Relaxed structures from a DFT study of these cases:
- a single Mo adatom on β-Si3N4(10-10) with 4.5 NH2 and 4.5 NH per nm²
- a 2-atom Mo cluster on β-Si3N4(10-10) with 4.5 NH2 and 4.5 NH per nm²
- a 3-atom Mo cluster on β-Si3N4(10-10) with 4.5 NH2 and 4.5 NH per nm²
- a 4-atom Mo cluster on β-Si3N4(10-10) with 4.5 NH2 and 4.5 NH per nm²
- a 5-atom Mo cluster on β-Si3N4(10-10) with 4.5 NH2 and 4.5 NH per nm²
- a 6-atom Mo cluster on β-Si3N4(10-10) with 4.5 NH2 and 4.5 NH per nm²

They can include metastable forms and reference structures, such as a clean host or a free molecule. Learned potentials proposed many of the starting structures, and made any amorphous part.

A slab (H30MoN54Si36, net moment 6 μB), relaxed in r2SCAN+rVV10 with the first 48 atoms held:
121
Lattice="11.5584 0 0 -1.5723 11.451 0 0 0 27.6" pbc="T T F"
H 10.956 0.417 2
H 8.768 2.326 2
H 6.58 4.234 2
H 4.391 6.142 2
H 2.203 8.051 2
H 0.014 9.96 2
H 4.838 0.961 3.159
H 2.649 2.87 3.159
H 0.461 4.778 3.159
H 9.831 6.686 3.159
H 7.642 8.595 3.159
H 5.454 10.504 3.159
Si 10.872 0.317 3.477
Si 8.683 2.225 3.477
Si 6.495 4.134 3.477
Si 4.306 6.042 3.477
Si 2.118 7.951 3.477
Si -0.071 9.859 3.477
N 5.232 0.477 3.956
N 9.247 0.663 3.975
N 3.044 2.386 3.956
N 7.058 2.571 3.975
N 0.855 4.294 3.956
N 4.87 4.48 3.975
N 10.225 6.203 3.956
N 2.681 6.388 3.975
N 8.037 8.111 3.956
N 0.493 8.297 3.975
N 5.848 10.02 3.956
N 9.863 10.205 3.975
N 0.355 1.511 4.179
N 9.725 3.42 4.179
N 7.536 5.328 4.179
N 5.348 7.237 4.179
N 3.159 9.145 4.179
N 0.971 11.054 4.179
Si 1.998 1.186 4.629
Si -0.19 3.095 4.629
Si 9.18 5.004 4.629
Si 6.991 6.912 4.629
Si 4.803 8.82 4.629
Si 2.614 10.729 4.629
Si 6.138 1.516 4.997
Si 3.95 3.425 4.997
Si 1.761 5.333 4.997
Si -0.427 7.242 4.997
Si 8.943 9.15 4.997
Si 6.754 11.059 4.997
N 7.249 0.597 5.946
N 5.062 2.506 5.947
N 10.055 8.233 5.947
N 7.865 10.142 5.947
N 2.877 4.418 5.953
N 0.688 6.325 5.951
N 2.113 1.265 6.351
N -0.071 3.176 6.355
N 9.306 5.087 6.358
N 7.118 6.994 6.359
N 4.931 8.907 6.356
N 2.739 10.815 6.353
Si 3.234 0.344 7.304
Si 1.047 2.25 7.306
Si 10.423 4.164 7.311
Si 8.239 6.076 7.31
Si 6.052 7.993 7.308
Si 3.859 9.898 7.306
Si 7.378 0.724 7.67
Si 5.184 2.626 7.67
Si 2.99 4.54 7.681
Si 0.806 6.455 7.679
Si 10.178 8.368 7.674
Si 7.993 10.277 7.675
N 6.82 2.302 8.14
N 0.254 8.032 8.149
N 9.011 0.404 8.153
N 4.634 4.208 8.17
N 2.441 6.117 8.177
N 9.625 9.942 8.153
N 4.139 1.423 8.275
N 1.94 3.335 8.291
N -0.241 5.246 8.305
N 9.135 7.153 8.307
N 6.956 9.059 8.304
N 4.77 10.964 8.288
N 0.161 1.221 8.378
N 9.532 3.137 8.391
N 7.346 5.032 8.382
N 5.152 6.948 8.368
N 2.963 8.859 8.365
N 0.775 10.763 8.372
Si 7.896 3.449 8.839
Si 5.72 5.386 8.837
Si 3.521 7.292 8.843
Si 10.094 1.556 8.863
Si 1.333 9.191 8.855
Si -0.852 11.097 8.86
H 9.493 6.714 9.146
H 7.302 8.626 9.15
H 2.122 3.002 9.235
H 0.073 4.832 9.173
H 4.993 10.62 9.211
H 4.196 1.196 9.262
N 7.804 3.162 10.537
N 10.073 1.301 10.569
N 5.624 5.203 10.587
N 3.515 7.09 10.569
N 1.286 8.923 10.56
N -0.884 10.837 10.564
H 2.575 7.178 10.945
H 0.375 9.163 10.94
H 9.192 1.558 10.995
H 6.903 2.96 10.954
H 6.523 5.231 11.048
H 4.989 5.904 10.974
H 4.067 7.806 11.033
H 9.765 11.037 10.967
H 10.83 1.747 11.073
Mo 4.125 3.339 11.134
H 1.976 9.454 11.079
H -0.188 11.373 11.073
H 8.388 3.684 11.173

A slab (H30MoN54Si36, net moment 6 μB), relaxed in r2SCAN+rVV10 with the first 48 atoms held:
121
Lattice="11.5584 0 0 -1.5723 11.451 0 0 0 27.6" pbc="T T F"
H 10.956 0.417 2
H 8.768 2.326 2
H 6.58 4.234 2
H 4.391 6.142 2
H 2.203 8.051 2
H 0.014 9.96 2
H 4.838 0.961 3.159
H 2.649 2.87 3.159
H 0.461 4.778 3.159
H 9.831 6.686 3.159
H 7.642 8.595 3.159
H 5.454 10.504 3.159
Si 10.872 0.317 3.477
Si 8.683 2.225 3.477
Si 6.495 4.134 3.477
Si 4.306 6.042 3.477
Si 2.118 7.951 3.477
Si -0.071 9.859 3.477
N 5.232 0.477 3.956
N 9.247 0.663 3.975
N 3.044 2.386 3.956
N 7.058 2.571 3.975
N 0.855 4.294 3.956
N 4.87 4.48 3.975
N 10.225 6.203 3.956
N 2.681 6.388 3.975
N 8.037 8.111 3.956
N 0.493 8.297 3.975
N 5.848 10.02 3.956
N 9.863 10.205 3.975
N 0.355 1.511 4.179
N 9.725 3.42 4.179
N 7.536 5.328 4.179
N 5.348 7.237 4.179
N 3.159 9.145 4.179
N 0.971 11.054 4.179
Si 1.998 1.186 4.629
Si -0.19 3.095 4.629
Si 9.18 5.004 4.629
Si 6.991 6.912 4.629
Si 4.803 8.82 4.629
Si 2.614 10.729 4.629
Si 6.138 1.516 4.997
Si 3.95 3.425 4.997
Si 1.761 5.333 4.997
Si -0.427 7.242 4.997
Si 8.943 9.15 4.997
Si 6.754 11.059 4.997
N 7.251 0.592 5.948
N 2.873 4.414 5.949
N 0.685 6.323 5.946
N 10.059 8.236 5.937
N 7.874 10.142 5.937
N 5.062 2.501 5.95
N 2.1 1.258 6.355
N -0.074 3.173 6.356
N 9.306 5.095 6.358
N 7.139 7.04 6.369
N 4.913 8.916 6.359
N 2.712 10.808 6.355
Si 3.22 0.341 7.311
Si 1.04 2.248 7.311
Si 10.416 4.157 7.308
Si 8.228 6.074 7.309
Si 6.032 7.987 7.309
Si 3.832 9.89 7.309
Si 7.371 0.734 7.674
Si 5.182 2.638 7.678
Si 2.994 4.548 7.677
Si 0.811 6.457 7.671
Si 10.188 8.373 7.656
Si 7.995 10.288 7.657
N 9.009 0.399 8.14
N 0.252 8.034 8.134
N 9.624 9.942 8.112
N 6.814 2.299 8.163
N 4.624 4.21 8.154
N 2.436 6.124 8.158
N 4.145 1.413 8.281
N 1.936 3.341 8.287
N 7.328 5.027 8.344
N -0.258 5.258 8.302
N 5.135 6.941 8.349
N 9.16 7.138 8.333
N 6.941 9.074 8.331
N 4.78 10.94 8.296
N 0.158 1.219 8.391
N 9.525 3.124 8.369
N 2.95 8.862 8.383
N 0.769 10.769 8.401
Si 10.085 1.553 8.869
Si 7.898 3.463 8.862
Si 5.707 5.371 8.86
H 9.753 6.543 8.916
Si 3.518 7.285 8.869
Si 1.321 9.183 8.869
H 6.265 9.563 8.922
Si -0.868 11.087 8.865
H 2.072 3.066 9.249
H 0.038 4.863 9.185
H 4.429 11.087 9.232
H 4.047 1.328 9.282
Mo 7.873 7.915 10.335
N -0.943 10.764 10.548
N 10.032 1.279 10.562
N 7.866 3.217 10.563
N 5.665 5.078 10.554
N 3.523 7.026 10.565
N 1.271 8.867 10.558
H 4.748 5.263 10.947
H 9.141 1.516 10.984
H 6.961 3.458 10.957
H 2.649 7.261 11.019
H 0.353 8.993 10.969
H 9.7 10.887 10.965
H 10.777 1.697 11.102
H 8.567 3.748 11.068
H 6.345 5.623 11.088
H 4.302 7.441 11.067
H 1.96 9.345 11.125
H -0.243 11.199 11.133

A slab (H30MoN54Si36, net moment 6 μB), relaxed in r2SCAN+rVV10 with the first 48 atoms held:
121
Lattice="11.5584 0 0 -1.5723 11.451 0 0 0 27.6" pbc="T T F"
H 10.956 0.417 2
H 8.768 2.326 2
H 6.58 4.234 2
H 4.391 6.142 2
H 2.203 8.051 2
H 0.014 9.96 2
H 4.838 0.961 3.159
H 2.649 2.87 3.159
H 0.461 4.778 3.159
H 9.831 6.686 3.159
H 7.642 8.595 3.159
H 5.454 10.504 3.159
Si 10.872 0.317 3.477
Si 8.683 2.225 3.477
Si 6.495 4.134 3.477
Si 4.306 6.042 3.477
Si 2.118 7.951 3.477
Si -0.071 9.859 3.477
N 5.232 0.477 3.956
N 9.247 0.663 3.975
N 3.044 2.386 3.956
N 7.058 2.571 3.975
N 0.855 4.294 3.956
N 4.87 4.48 3.975
N 10.225 6.203 3.956
N 2.681 6.388 3.975
N 8.037 8.111 3.956
N 0.493 8.297 3.975
N 5.848 10.02 3.956
N 9.863 10.205 3.975
N 0.355 1.511 4.179
N 9.725 3.42 4.179
N 7.536 5.328 4.179
N 5.348 7.237 4.179
N 3.159 9.145 4.179
N 0.971 11.054 4.179
Si 1.998 1.186 4.629
Si -0.19 3.095 4.629
Si 9.18 5.004 4.629
Si 6.991 6.912 4.629
Si 4.803 8.82 4.629
Si 2.614 10.729 4.629
Si 6.138 1.516 4.997
Si 3.95 3.425 4.997
Si 1.761 5.333 4.997
Si -0.427 7.242 4.997
Si 8.943 9.15 4.997
Si 6.754 11.059 4.997
N 5.064 2.505 5.946
N 2.872 4.408 5.933
N 0.683 6.315 5.936
N 7.258 0.602 5.961
N 10.059 8.226 5.951
N 7.873 10.143 5.961
N 2.131 1.285 6.35
N -0.046 3.236 6.361
N 9.279 5.118 6.352
N 7.077 7.003 6.356
N 4.898 8.896 6.356
N 2.729 10.81 6.355
Si 3.228 0.341 7.3
Si 1.046 2.265 7.29
Si 10.401 4.189 7.294
Si 8.196 6.083 7.304
Si 6.012 7.981 7.316
Si 3.836 9.883 7.314
Si 7.377 0.726 7.698
Si 5.18 2.631 7.672
Si 2.987 4.536 7.654
Si 0.808 6.444 7.659
Si 10.182 8.347 7.679
Si 7.991 10.268 7.697
N 4.613 4.205 8.129
N 2.445 6.111 8.072
N 9.01 0.389 8.218
N 6.799 2.298 8.182
N 0.264 8.005 8.15
N 9.625 9.905 8.183
N 0.125 1.2 8.278
N 4.114 1.431 8.305
N 9.467 3.141 8.287
N 1.968 3.302 8.334
N -0.237 5.23 8.328
N 9.15 7.116 8.296
N 6.943 9.047 8.288
N 0.75 10.761 8.348
N 4.739 10.97 8.292
N 7.29 5.063 8.369
N 5.12 6.969 8.416
N 2.944 8.859 8.395
Si 10.093 1.619 8.836
Si 7.869 3.49 8.845
Si 3.462 7.268 8.849
Si -0.884 11.118 8.833
H 2.577 2.701 8.895
Si 5.659 5.375 8.856
Si 1.298 9.204 8.862
H 10.708 5.667 9.012
H 4.432 1.02 9.172
H 8.804 7.262 9.235
H 6.817 8.982 9.287
H 4.853 10.701 9.259
N 10.275 1.808 10.537
Mo 0.55 3.764 10.504
N 5.549 5.042 10.544
N 3.146 6.99 10.504
N -1.069 11.097 10.546
N 7.894 3.304 10.557
N 1.046 9.129 10.565
H 2.628 6.154 10.776
H 4.611 4.879 10.888
H -0.793 10.207 10.948
H 1.023 0.379 11.024
H 10.674 0.993 10.992
H 9.423 2.102 11.004
H 6.986 3.506 10.963
H 8.578 3.901 11.017
H 1.393 8.263 10.965
H 1.442 9.899 11.089
H 6.028 5.663 11.183
H 3.697 7.366 11.259

A slab (H30MoN54Si36, net moment 2 μB), relaxed in r2SCAN+rVV10 with the first 48 atoms held:
121
Lattice="11.5584 0 0 -1.5723 11.451 0 0 0 27.6" pbc="T T F"
H 10.956 0.417 2
H 8.768 2.326 2
H 6.58 4.234 2
H 4.391 6.142 2
H 2.203 8.051 2
H 0.014 9.96 2
H 4.838 0.961 3.159
H 2.649 2.87 3.159
H 0.461 4.778 3.159
H 9.831 6.686 3.159
H 7.642 8.595 3.159
H 5.454 10.504 3.159
Si 10.872 0.317 3.477
Si 8.683 2.225 3.477
Si 6.495 4.134 3.477
Si 4.306 6.042 3.477
Si 2.118 7.951 3.477
Si -0.071 9.859 3.477
N 5.232 0.477 3.956
N 9.247 0.663 3.975
N 3.044 2.386 3.956
N 7.058 2.571 3.975
N 0.855 4.294 3.956
N 4.87 4.48 3.975
N 10.225 6.203 3.956
N 2.681 6.388 3.975
N 8.037 8.111 3.956
N 0.493 8.297 3.975
N 5.848 10.02 3.956
N 9.863 10.205 3.975
N 0.355 1.511 4.179
N 9.725 3.42 4.179
N 7.536 5.328 4.179
N 5.348 7.237 4.179
N 3.159 9.145 4.179
N 0.971 11.054 4.179
Si 1.998 1.186 4.629
Si -0.19 3.095 4.629
Si 9.18 5.004 4.629
Si 6.991 6.912 4.629
Si 4.803 8.82 4.629
Si 2.614 10.729 4.629
Si 6.138 1.516 4.997
Si 3.95 3.425 4.997
Si 1.761 5.333 4.997
Si -0.427 7.242 4.997
Si 8.943 9.15 4.997
Si 6.754 11.059 4.997
N 7.251 0.6 5.944
N 5.06 2.499 5.937
N 2.871 4.416 5.942
N 10.059 8.235 5.947
N 7.867 10.142 5.945
N 0.692 6.33 5.95
N 2.119 1.271 6.357
N -0.07 3.176 6.358
N 9.308 5.091 6.358
N 7.118 7 6.357
N 4.929 8.905 6.361
N 2.741 10.818 6.359
Si 3.252 0.369 7.311
Si 1.058 2.266 7.315
Si 10.425 4.17 7.314
Si 8.238 6.08 7.312
Si 6.063 7.998 7.311
Si 3.876 9.918 7.307
Si 7.387 0.747 7.669
Si 5.202 2.65 7.656
Si 3.012 4.541 7.663
Si 0.812 6.456 7.676
Si 10.184 8.373 7.672
Si 8 10.287 7.67
N 9.023 0.414 8.137
N 6.837 2.325 8.132
N 4.66 4.235 8.084
N 9.638 9.954 8.14
N 2.459 6.127 8.161
N 0.267 8.04 8.152
N 4.164 1.443 8.281
N 1.964 3.348 8.286
N -0.228 5.251 8.3
N 9.141 7.164 8.294
N 6.959 9.075 8.305
N 4.78 10.982 8.3
N 0.17 1.238 8.395
N 9.538 3.145 8.393
N 7.346 5.05 8.377
N 5.168 6.963 8.393
N 2.977 8.878 8.381
N 0.79 10.786 8.389
Si 3.537 7.303 8.79
Si 1.336 9.209 8.837
Si 10.094 1.567 8.864
Si 7.904 3.478 8.861
Si 5.717 5.371 8.863
Si -0.849 11.11 8.859
H 4.342 1.144 9.228
H 0.044 4.867 9.195
H 9.382 6.798 9.204
H 7.277 8.658 9.169
H 5.11 10.564 9.159
H 2.122 3.091 9.253
N 10.024 1.296 10.567
N 7.822 3.233 10.568
N 5.569 5.157 10.562
N 3.432 7.181 10.591
N 1.297 8.947 10.561
N -0.911 10.822 10.561
H 2.494 7.561 10.836
H 0.351 9.063 10.917
H 9.725 11.025 10.939
H 9.116 1.541 10.953
H 6.917 3.489 10.953
H 4.095 7.847 10.992
H 10.734 1.785 11.099
H 8.513 3.767 11.083
H 1.869 9.616 11.068
H -0.237 11.354 11.101
H 2.971 3.907 11.237
Mo 4.032 5.292 11.433
H 4.32 5.503 13.11

A slab (H30MoN54Si36, net moment 6 μB), relaxed in PBEsol with the first 48 atoms held:
121
Lattice="11.5584 0 0 -1.5723 11.451 0 0 0 27.6" pbc="T T F"
H 10.956 0.417 2
H 8.768 2.326 2
H 6.58 4.234 2
H 4.391 6.142 2
H 2.203 8.051 2
H 0.014 9.96 2
H 4.838 0.961 3.159
H 2.649 2.87 3.159
H 0.461 4.778 3.159
H 9.831 6.686 3.159
H 7.642 8.595 3.159
H 5.454 10.504 3.159
Si 10.872 0.317 3.477
Si 8.683 2.225 3.477
Si 6.495 4.134 3.477
Si 4.306 6.042 3.477
Si 2.118 7.951 3.477
Si -0.071 9.859 3.477
N 5.232 0.477 3.956
N 9.247 0.663 3.975
N 3.044 2.386 3.956
N 7.058 2.571 3.975
N 0.855 4.294 3.956
N 4.87 4.48 3.975
N 10.225 6.203 3.956
N 2.681 6.388 3.975
N 8.037 8.111 3.956
N 0.493 8.297 3.975
N 5.848 10.02 3.956
N 9.863 10.205 3.975
N 0.355 1.511 4.179
N 9.725 3.42 4.179
N 7.536 5.328 4.179
N 5.348 7.237 4.179
N 3.159 9.145 4.179
N 0.971 11.054 4.179
Si 1.998 1.186 4.629
Si -0.19 3.095 4.629
Si 9.18 5.004 4.629
Si 6.991 6.912 4.629
Si 4.803 8.82 4.629
Si 2.614 10.729 4.629
Si 6.138 1.516 4.997
Si 3.95 3.425 4.997
Si 1.761 5.333 4.997
Si -0.427 7.242 4.997
Si 8.943 9.15 4.997
Si 6.754 11.059 4.997
N 10.063 8.239 5.943
N 7.876 10.144 5.943
N 7.252 0.593 5.957
N 5.064 2.504 5.958
N 2.875 4.417 5.955
N 0.688 6.326 5.951
N 2.104 1.26 6.362
N -0.067 3.178 6.363
N 9.314 5.103 6.364
N 7.146 7.046 6.373
N 4.917 8.92 6.364
N 2.714 10.808 6.362
Si 3.228 0.349 7.325
Si 1.05 2.257 7.326
Si 10.425 4.167 7.32
Si 8.236 6.083 7.321
Si 6.039 7.993 7.319
Si 3.84 9.896 7.321
Si 7.382 0.742 7.687
Si 5.191 2.649 7.691
Si 3.003 4.558 7.689
Si 0.82 6.469 7.679
Si 10.196 8.382 7.667
Si 8.005 10.298 7.667
N 0.264 8.048 8.144
N 9.636 9.953 8.122
N 9.022 0.41 8.155
N 6.824 2.306 8.183
N 4.634 4.222 8.173
N 2.444 6.135 8.172
N 4.149 1.424 8.302
N 1.933 3.359 8.314
N -0.262 5.277 8.331
N 4.798 10.937 8.319
N 0.173 1.231 8.423
N 9.538 3.136 8.394
N 7.336 5.032 8.358
N 5.139 6.951 8.365
N 9.183 7.133 8.363
N 2.962 8.876 8.414
N 6.954 9.075 8.356
N 0.784 10.784 8.437
H 9.849 6.49 8.847
Si 10.096 1.563 8.9
Si 7.909 3.472 8.891
Si 5.719 5.385 8.894
Si 3.524 7.293 8.898
Si 1.331 9.193 8.9
H 6.256 9.587 8.93
Si -0.859 11.095 8.896
H 0.103 4.83 9.175
H 4.112 1.28 9.309
H 2.144 3.021 9.252
H 4.468 11.055 9.277
Mo 7.803 7.784 10.205
N 10.015 1.295 10.601
N 7.857 3.236 10.601
N 5.668 5.09 10.595
N 3.522 7.027 10.6
N 1.262 8.868 10.596
N -0.964 10.761 10.584
H 9.107 1.601 10.982
H 6.925 3.506 10.954
H 4.739 5.335 10.966
H 2.628 7.296 11.03
H 0.319 9.03 10.973
H 9.649 10.913 10.959
H 10.759 1.743 11.14
H 8.533 3.83 11.094
H 6.363 5.666 11.11
H 4.304 7.478 11.092
H 1.937 9.38 11.167
H -0.29 11.244 11.18

A slab (H30MoN54Si36, net moment 6 μB), relaxed in rev-vdW-DF2 with the first 48 atoms held:
121
Lattice="11.5584 0 0 -1.5723 11.451 0 0 0 27.6" pbc="T T F"
H 10.956 0.417 2
H 8.768 2.326 2
H 6.58 4.234 2
H 4.391 6.142 2
H 2.203 8.051 2
H 0.014 9.96 2
H 4.838 0.961 3.159
H 2.649 2.87 3.159
H 0.461 4.778 3.159
H 9.831 6.686 3.159
H 7.642 8.595 3.159
H 5.454 10.504 3.159
Si 10.872 0.317 3.477
Si 8.683 2.225 3.477
Si 6.495 4.134 3.477
Si 4.306 6.042 3.477
Si 2.118 7.951 3.477
Si -0.071 9.859 3.477
N 5.232 0.477 3.956
N 9.247 0.663 3.975
N 3.044 2.386 3.956
N 7.058 2.571 3.975
N 0.855 4.294 3.956
N 4.87 4.48 3.975
N 10.225 6.203 3.956
N 2.681 6.388 3.975
N 8.037 8.111 3.956
N 0.493 8.297 3.975
N 5.848 10.02 3.956
N 9.863 10.205 3.975
N 0.355 1.511 4.179
N 9.725 3.42 4.179
N 7.536 5.328 4.179
N 5.348 7.237 4.179
N 3.159 9.145 4.179
N 0.971 11.054 4.179
Si 1.998 1.186 4.629
Si -0.19 3.095 4.629
Si 9.18 5.004 4.629
Si 6.991 6.912 4.629
Si 4.803 8.82 4.629
Si 2.614 10.729 4.629
Si 6.138 1.516 4.997
Si 3.95 3.425 4.997
Si 1.761 5.333 4.997
Si -0.427 7.242 4.997
Si 8.943 9.15 4.997
Si 6.754 11.059 4.997
N 10.06 8.236 5.946
N 7.874 10.143 5.946
N 7.251 0.592 5.958
N 5.063 2.502 5.96
N 2.873 4.414 5.959
N 0.685 6.323 5.956
N 2.1 1.258 6.367
N -0.075 3.174 6.367
N 9.307 5.097 6.37
N 7.141 7.043 6.379
N 4.914 8.919 6.37
N 2.712 10.809 6.367
Si 3.228 0.352 7.334
Si 1.048 2.258 7.334
Si 10.424 4.167 7.33
Si 8.236 6.084 7.331
Si 6.04 7.997 7.33
Si 3.84 9.9 7.331
Si 7.385 0.749 7.69
Si 5.195 2.653 7.696
Si 3.008 4.563 7.695
Si 0.825 6.472 7.688
Si 10.202 8.389 7.671
Si 8.01 10.305 7.671
N 9.643 9.964 8.123
N 9.027 0.42 8.156
N 6.832 2.317 8.181
N 4.642 4.23 8.174
N 2.453 6.143 8.179
N 0.27 8.055 8.151
N 4.158 1.425 8.307
N 1.945 3.356 8.312
N -0.253 5.276 8.331
N 4.796 10.95 8.324
N 0.177 1.242 8.449
N 9.544 3.147 8.425
N 7.346 5.047 8.395
N 5.151 6.963 8.398
N 9.17 7.154 8.366
N 2.968 8.885 8.438
N 6.953 9.088 8.363
N 0.788 10.793 8.459
Si 10.097 1.567 8.921
Si 7.911 3.477 8.912
Si 5.72 5.388 8.912
H 9.782 6.542 8.933
Si 3.529 7.3 8.919
Si 1.333 9.199 8.92
H 6.259 9.595 8.936
Si -0.857 11.101 8.915
H 0.03 4.887 9.231
H 4.047 1.346 9.316
H 2.051 3.1 9.292
H 4.443 11.094 9.27
Mo 7.857 7.894 10.327
N 10.013 1.27 10.62
N 7.849 3.209 10.621
N 5.656 5.076 10.613
N 3.511 7.018 10.623
N 1.256 8.857 10.614
N -0.965 10.747 10.601
H 9.102 1.52 11.019
H 6.921 3.447 10.992
H 4.725 5.28 10.992
H 0.316 8.984 11.001
H 9.652 10.863 10.989
H 8.531 3.766 11.145
H 2.614 7.252 11.055
H 4.276 7.465 11.14
H 10.748 1.702 11.182
H 6.339 5.631 11.156
H 1.926 9.357 11.202
H -0.292 11.21 11.213

A slab (H30Mo2N54Si36), relaxed in r2SCAN+rVV10 with the first 48 atoms held:
122
Lattice="11.5584 0 0 -1.5723 11.451 0 0 0 27.6" pbc="T T F"
H 10.956 0.417 2
H 8.768 2.326 2
H 6.58 4.234 2
H 4.391 6.142 2
H 2.203 8.051 2
H 0.014 9.96 2
H 4.838 0.961 3.159
H 2.649 2.87 3.159
H 0.461 4.778 3.159
H 9.831 6.686 3.159
H 7.642 8.595 3.159
H 5.454 10.504 3.159
Si 10.872 0.317 3.477
Si 8.683 2.225 3.477
Si 6.495 4.134 3.477
Si 4.306 6.042 3.477
Si 2.118 7.951 3.477
Si -0.071 9.859 3.477
N 5.232 0.477 3.956
N 9.247 0.663 3.975
N 3.044 2.386 3.956
N 7.058 2.571 3.975
N 0.855 4.294 3.956
N 4.87 4.48 3.975
N 10.225 6.203 3.956
N 2.681 6.388 3.975
N 8.037 8.111 3.956
N 0.493 8.297 3.975
N 5.848 10.02 3.956
N 9.863 10.205 3.975
N 0.355 1.511 4.179
N 9.725 3.42 4.179
N 7.536 5.328 4.179
N 5.348 7.237 4.179
N 3.159 9.145 4.179
N 0.971 11.054 4.179
Si 1.998 1.186 4.629
Si -0.19 3.095 4.629
Si 9.18 5.004 4.629
Si 6.991 6.912 4.629
Si 4.803 8.82 4.629
Si 2.614 10.729 4.629
Si 6.138 1.516 4.997
Si 3.95 3.425 4.997
Si 1.761 5.333 4.997
Si -0.427 7.242 4.997
Si 8.943 9.15 4.997
Si 6.754 11.059 4.997
N 7.256 0.602 5.949
N 2.874 4.41 5.937
N 7.871 10.144 5.939
N 5.069 2.501 5.95
N 0.684 6.325 5.951
N 10.065 8.24 5.95
N 2.099 1.264 6.351
N -0.09 3.178 6.352
N 9.297 5.097 6.36
N 7.111 7.009 6.358
N 4.929 8.921 6.358
N 2.729 10.827 6.358
Si 3.246 0.378 7.308
Si 1.052 2.277 7.292
Si 10.428 4.19 7.309
Si 8.232 6.097 7.31
Si 6.043 8 7.316
Si 3.863 9.914 7.308
Si 7.384 0.746 7.673
Si 5.195 2.644 7.679
Si 3.002 4.543 7.66
Si 0.823 6.457 7.679
Si 10.198 8.367 7.677
Si 7.996 10.273 7.657
N 9.03 0.406 8.128
N 4.641 4.223 8.126
N 2.462 6.123 8.126
N 9.636 9.949 8.139
N 6.841 2.325 8.173
N 0.279 8.04 8.18
N 4.152 1.44 8.289
N 1.955 3.343 8.255
N -0.232 5.259 8.305
N 9.15 7.163 8.305
N 6.972 9.061 8.294
N 4.783 10.982 8.273
N 0.15 1.249 8.377
N 9.532 3.166 8.391
N 7.33 5.079 8.384
N 5.148 6.975 8.396
N 2.971 8.882 8.381
N 0.771 10.803 8.387
Si 10.074 1.592 8.815
Si -0.862 11.13 8.818
Si 7.897 3.513 8.859
Si 5.686 5.388 8.851
Si 3.5 7.297 8.851
Si 1.339 9.235 8.858
H 9.496 6.718 9.145
H 0.013 4.886 9.217
H 7.295 8.635 9.151
H 3.88 1.502 9.264
H 1.905 3.188 9.269
H 4.732 10.848 9.271
N 5.551 5.061 10.533
N 3.209 7.107 10.533
N 9.977 1.457 10.575
N 7.915 3.344 10.588
N 1.185 9.228 10.589
N -0.965 11.015 10.577
H 9.68 0.527 10.859
H 9.204 2.079 10.873
H 4.656 4.723 10.875
H 2.951 6.181 10.865
H -0.236 10.341 10.875
H 9.719 10.59 10.874
H 6.992 3.49 10.986
H 8.529 4.027 11.025
H 1.458 8.332 10.983
H 1.793 9.922 11.016
H 5.953 5.701 11.204
H 3.821 7.55 11.204
Mo 0.597 1.772 11.49
Mo 1.88 3.287 11.82
